Relaxed structures from a DFT study of the gas-phase addition WOCl4 + H2O → W(OH)2Cl4

They can include metastable forms and fragments. Learned potentials proposed many of the starting structures.

A free molecule (4 Cl, 2 H, 2 O and 1 W atoms, singlet), relaxed in ωB97X-D3(BJ):
9
pbc="F F F"
W 0.187 0.114 0.204
Cl 1.605 0.981 1.752
Cl 1.022 1.648 -1.298
Cl -1.298 -0.793 -1.415
Cl -0.543 -1.357 1.819
O -1.265 1.198 0.519
H -2.134 1.218 0.101
O 1.29 -1.182 -0.492
H 1.136 -1.828 -1.192

The reactants' complex (4 Cl, 2 H, 2 O and 1 W atoms, singlet), relaxed in ωB97X-D3(BJ):
9
pbc="F F F"
W 0.816 -0.314 0.104
Cl 1.104 1.121 1.855
Cl -0.122 -1.454 -1.68
Cl -0.326 -1.741 1.498
Cl 1.161 1.45 -1.34
O 2.318 -1.026 0.087
O -1.374 0.699 0.089
H -2.078 0.034 0.096
H -1.5 1.233 -0.709
